Monoclinic Cr3Ni3C2N2 from first principles

This crystal was derived from Cr3CN (Cmcm; itself a constructed crystal) by replacing 50% of the Cr by Ni in an ordered pattern.

Method
The geometry is from PBEsol (VASP, 520 eV cutoff) under symmetry constraints. Single-point runs followed with all-electron LDA (FLEUR). Values from the machine-learned potential SevenNet-0 and BEEF-vdW (VASP) follow a separate relaxation.

Computing times, on virtual CPUs of a shared Intel Xeon server
Method | k-points | One run
PBEsol (VASP) | 12×12×5 | not given
BEEF-vdW (VASP) | 12×12×5 | not given
LDA (FLEUR) | 12×12×5 | 3.5 h on 8 CPUs
SevenNet-0 | n/a | under 1 s on 1 CPU
One run is the wall time to compute the 10-atom cell from scratch, at fixed geometry with those k-points, plus any analysis of its bands, orbitals and charges, which differs between methods.

The formation energy's elemental references include diamond-cubic C. Optical values are for the mean permittivity over polarisations, from direct transitions, broadened by 0.1 eV or more, and lack excitons, local fields and phonons. They have a k-mesh of their own (16×16×8), which can leave them a few per cent off. Free electrons have Gaussian fillings of 0.2 eV here, and an assumed damping of 0.1 eV. In tests on known metals, the reflectance of orange or red light was typically 5 points off, but up to 30 in coloured ones such as copper and gold. Where d or f shells are partly filled, semilocal DFT can put their empty levels several eV too low, or make an insulator a metal, and the spectrum is then far off. In tests on known crystals, the index and extinction at 193 nm were typically 0.1 off, and at times 0.6. BEEF-vdW is a GGA with nonlocal correlation for dispersion forces, fitted with surface chemistry in mind. The spins were started parallel, and another order may lie lower.

Structure
The crystal is monoclinic (Cm). Its primitive cell in POSCAR format:
Cr3Ni3C2N2
1.0
1.3494 -4.6532 0.0083
1.3494 4.6532 -0.0083
0 -0.0126 6.7587
C N Ni Cr
2 2 3 3
Direct
0.2422 0.7578 0.226
0.7552 0.2448 0.7342
0.9777 0.0223 0.9809
0.0259 0.9741 0.5001
0.9058 0.0942 0.2573
0.6227 0.3773 0.0786
0.3756 0.6244 0.5789
0.0975 0.9025 0.7609
0.3311 0.6689 0.9449
0.6664 0.3336 0.4383

Properties
Property | Method and value
Formation energy (eV/atom) | PBEsol gives −0.068, SevenNet-0 gives −0.116
Spin moment per atom (μB) | PBEsol gives 0.06, BEEF-vdW gives 0.21, LDA gives 0.00
Volume per atom (Å³) | PBEsol gives 8.49, SevenNet-0 gives 8.90
Reflectance at 589 nm (%) | PBEsol gives 57.1
Refractive index at 589 nm | PBEsol gives 3.66
Extinction coefficient at 193 nm | PBEsol gives 2.08

It has no band gap in PBEsol, and the states at the Fermi level are mainly Cr d and Ni d.

Stability
At 0 K, SevenNet-0 finds almost no stiffness against one strain.